Relaxed structures: TlGe3SbTe5

One point defect at a time was put into TlGe3SbTe5: Sb-on-Te antisite (site 1 of 5); Tl interstitial. The perfect cell has 30 atoms. Its lattice was held, and the atoms relaxed.

TlGe3SbTe5 (Cm), relaxed in r2SCAN (our DFT code):
{"group": "Cm", "cell": {"a": 7.416, "b": 4.281, "c": 19.192, "beta": 97.4}, "sites": [["Ge", "2a", 0.1933, 0, 0.58], ["Ge", "2a", 0.2969, 0.5, 0.3921], ["Ge", "2a", 0.4014, 0, 0.2054], ["Sb", "2a", 0.0937, 0.5, 0.7811], ["Te", "2a", 0.0018, 0.5, 0.5043], ["Te", "2a", 0.1058, 0, 0.3172], ["Te", "2a", 0.2102, 0.5, 0.1307], ["Te", "2a", 0.2936, 0, 0.8799], ["Te", "2a", 0.3965, 0.5, 0.6886], ["Tl", "2a", 0.4985, 0.5, 0.9956]]}

TlGe3SbTe5 (Cm), relaxed in PBEsol (our DFT code):
{"group": "Cm", "cell": {"a": 7.35, "b": 4.243, "c": 18.424, "beta": 97.64}, "sites": [["Ge", "2a", 0.0972, 0.5, 0.7908], ["Ge", "2a", 0.2023, 0, 0.6057], ["Ge", "2a", 0.3065, 0.5, 0.4191], ["Sb", "2a", 0.4058, 0, 0.2182], ["Te", "2a", 0.0003, 0.5, 0.5013], ["Te", "2a", 0.1056, 0, 0.3173], ["Te", "2a", 0.2058, 0.5, 0.118], ["Te", "2a", 0.2907, 0, 0.8715], ["Te", "2a", 0.3957, 0.5, 0.6869], ["Tl", "2a", 0.4984, 0.5, 0.9963]]}

TlGe3SbTe5 (Cm), relaxed in LDA (CP2K):
{"group": "Cm", "cell": {"a": 7.327, "b": 4.23, "c": 18.359, "beta": 97.64}, "sites": [["Ge", "2a", 0.0979, 0.5, 0.793], ["Ge", "2a", 0.2025, 0, 0.6065], ["Ge", "2a", 0.3064, 0.5, 0.4189], ["Sb", "2a", 0.4055, 0, 0.2171], ["Te", "2a", 0, 0.5, 0.5003], ["Te", "2a", 0.1052, 0, 0.316], ["Te", "2a", 0.2052, 0.5, 0.1157], ["Te", "2a", 0.2912, 0, 0.873], ["Te", "2a", 0.3957, 0.5, 0.6869], ["Tl", "2a", 0.4989, 0.5, 0.9977]]}

A neutral Sb-on-Te antisite (site 1 of 5) in TlGe3SbTe5 (Cm), 30-atom cell, relaxed in r2SCAN (our DFT code):
30
Lattice="6.422 3.7078 0 -6.422 3.7078 0 -2.1407 1.2359 19.0325" pbc="T T T"
Tl 2.141 3.711 0.059
Tl -0.003 7.414 0.059
Te -2.145 1.242 2.242
Te -4.282 4.944 2.238
Te -0.007 4.944 2.242
Sb 0.002 2.47 4.131
Sb -2.142 6.182 4.13
Sb 2.137 6.18 4.13
Te -2.142 3.709 5.895
Te 2.137 3.713 5.896
Te -0.007 7.416 5.896
Ge -2.138 1.235 8.013
Ge -4.279 4.942 7.994
Ge 0.002 4.941 8.013
Te -4.281 2.485 9.434
Te 0.011 2.465 9.434
Te -2.152 6.172 9.434
Ge 2.143 3.636 11.667
Ge -6.358 3.742 11.667
Ge -2.201 3.743 11.663
Te -2.14 1.236 13.005
Te 0.001 4.943 13.005
Sb -4.278 4.942 13.109
Ge 0.094 2.417 15.116
Ge -4.279 2.583 15.111
Ge -2.236 6.122 15.111
Te -2.134 3.704 16.565
Te 2.143 3.711 16.564
Te -0.002 7.411 16.564
Tl -4.279 4.942 19.022

A neutral Sb-on-Te antisite (site 1 of 5) in TlGe3SbTe5 (Cm), 30-atom cell, relaxed in PBEsol (our DFT code):
30
Lattice="6.365 3.6749 0 -6.365 3.6749 0 -2.1217 1.225 18.2605" pbc="T T T"
Te -2.127 1.233 2.118
Te -4.248 4.902 2.115
Te -0.01 4.901 2.118
Sb 0.002 2.448 3.96
Sb -2.121 6.128 3.959
Sb 2.119 6.123 3.959
Te -2.128 3.678 5.775
Te 2.114 3.682 5.778
Te -0.01 7.353 5.778
Ge -2.117 1.224 7.674
Ge -4.238 4.897 7.672
Ge 0.003 4.896 7.674
Te 0.002 2.449 9.158
Te -4.248 2.458 9.158
Te -2.131 6.125 9.158
Ge 2.127 3.604 11.133
Ge -6.301 3.705 11.133
Ge -2.172 3.704 11.125
Te -2.121 1.227 12.546
Te -0.001 4.899 12.546
Sb -4.239 4.897 12.6
Ge 0.075 2.407 14.426
Ge -4.236 2.532 14.421
Ge -2.189 6.078 14.421
Te -2.109 3.668 15.933
Te 2.125 3.687 15.931
Te -0.009 7.34 15.931
Tl -4.244 4.9 18.128
Tl 0 4.901 18.176
Tl 4.242 4.899 18.176

A neutral Sb-on-Te antisite (site 1 of 5) in TlGe3SbTe5 (Cm), 30-atom cell, relaxed in LDA (CP2K):
30
Lattice="6.3455 3.6636 0 -6.3455 3.6636 0 -2.1152 1.2212 18.196" pbc="T T T"
Te -2.122 1.23 2.067
Te -4.235 4.888 2.064
Te -0.011 4.886 2.067
Sb 0.001 2.442 3.923
Sb -2.115 6.109 3.921
Sb 2.112 6.104 3.921
Te -2.124 3.669 5.728
Te 2.105 3.672 5.73
Te -0.012 7.332 5.73
Ge -2.11 1.22 7.644
Ge -4.226 4.882 7.639
Ge 0.004 4.881 7.644
Te 0 2.443 9.11
Te -4.238 2.454 9.111
Te -2.129 6.107 9.111
Ge 2.124 3.584 11.112
Ge -6.273 3.696 11.112
Ge -2.169 3.695 11.106
Te -2.116 1.223 12.505
Te -0.002 4.885 12.505
Sb -4.227 4.883 12.562
Ge 0.079 2.397 14.415
Ge -4.22 2.521 14.411
Ge -2.178 6.058 14.411
Te -2.103 3.657 15.903
Te 2.118 3.675 15.901
Te -0.008 7.319 15.901
Tl -4.229 4.884 18.087
Tl 0.002 4.885 18.134
Tl 4.231 4.883 18.134

A neutral Tl interstitial in TlGe3SbTe5 (Cm), 30-atom cell, relaxed in r2SCAN (our DFT code):
31
Lattice="6.422 3.7078 0 -6.422 3.7078 0 -2.1407 1.2359 19.0325" pbc="T T T"
Tl -4.441 2.564 0.417
Te -2.229 1.287 2.599
Te -4.37 5.015 2.597
Te -0.106 4.985 2.597
Sb -0.035 2.487 4.367
Sb -2.171 6.202 4.367
Sb -4.31 2.489 4.491
Te -6.502 3.754 6.228
Te -2.227 3.761 6.242
Te 2.051 3.755 6.242
Ge -2.11 1.218 8.098
Ge -4.237 4.891 8.087
Ge 0.067 4.932 8.087
Te -4.31 2.489 9.596
Te -0.045 2.506 9.588
Te -2.193 6.201 9.588
Ge -2.011 3.642 11.471
Ge 2.263 3.628 11.471
Ge -6.324 3.651 11.497
Te -2.118 1.223 12.957
Te -4.278 4.935 12.966
Te 0.009 4.945 12.966
Ge 0.128 2.368 14.84
Ge -1.987 6.121 14.84
Ge -4.191 2.42 14.877
Te -6.367 3.676 16.273
Te -2.094 3.689 16.34
Te 2.18 3.677 16.34
Tl 0.039 4.31 18.841
Tl -3.713 5.227 18.841
Tl -2.87 1.657 18.85

A neutral Tl interstitial in TlGe3SbTe5 (Cm), 30-atom cell, relaxed in PBEsol (our DFT code):
31
Lattice="6.365 3.6749 0 -6.365 3.6749 0 -2.1217 1.225 18.2605" pbc="T T T"
Tl -4.331 2.5 0.426
Te -2.142 1.237 2.438
Te -4.271 4.945 2.434
Te -0.053 4.901 2.434
Sb -0.022 2.47 4.199
Sb -2.15 6.133 4.199
Sb -4.259 2.459 4.275
Te -6.377 3.682 6.036
Te -2.138 3.695 6.042
Te 2.096 3.679 6.042
Ge -2.12 1.224 7.748
Ge -4.258 4.885 7.745
Ge 0.006 4.92 7.745
Te -0.002 2.454 9.246
Te -2.126 6.124 9.246
Te -4.233 2.444 9.271
Ge -6.332 3.656 10.997
Ge -2.11 3.671 10.969
Ge 2.131 3.667 10.969
Te -2.105 1.215 12.475
Te -4.228 4.885 12.485
Te 0.021 4.894 12.485
Ge -4.229 2.442 14.201
Ge 0.034 2.396 14.211
Ge -2.058 6.122 14.211
Te -6.334 3.657 15.633
Te 2.152 3.64 15.722
Te -2.076 3.666 15.722
Tl -2.713 1.566 18.035
Tl 0.053 4.325 18.039
Tl -3.72 5.141 18.039

A neutral Tl interstitial in TlGe3SbTe5 (Cm), 30-atom cell, relaxed in LDA (CP2K):
31
Lattice="6.3455 3.6636 0 -6.3455 3.6636 0 -2.1152 1.2212 18.196" pbc="T T T"
Tl -4.325 2.497 0.409
Te -2.139 1.235 2.406
Te -4.262 4.936 2.394
Te -0.061 4.887 2.394
Sb -0.024 2.464 4.16
Sb -2.146 6.116 4.16
Sb -4.248 2.453 4.255
Te -6.363 3.674 6.002
Te -2.137 3.686 6.008
Te 2.085 3.671 6.008
Ge -2.112 1.219 7.718
Ge -4.242 4.866 7.715
Ge 0.01 4.904 7.715
Te -4.223 2.438 9.231
Te -0.005 2.448 9.206
Te -2.122 6.107 9.206
Ge -2.095 3.654 10.939
Ge 2.134 3.651 10.939
Ge -6.307 3.641 10.965
Te -2.098 1.211 12.434
Te -4.216 4.87 12.442
Te 0.02 4.88 12.442
Ge -4.205 2.428 14.178
Ge 0.045 2.39 14.186
Ge -2.047 6.093 14.186
Te -6.313 3.645 15.577
Te 2.149 3.628 15.695
Te -2.068 3.652 15.695
Tl -2.694 1.555 17.997
Tl 0.056 4.342 17.994
Tl -3.733 5.108 17.994
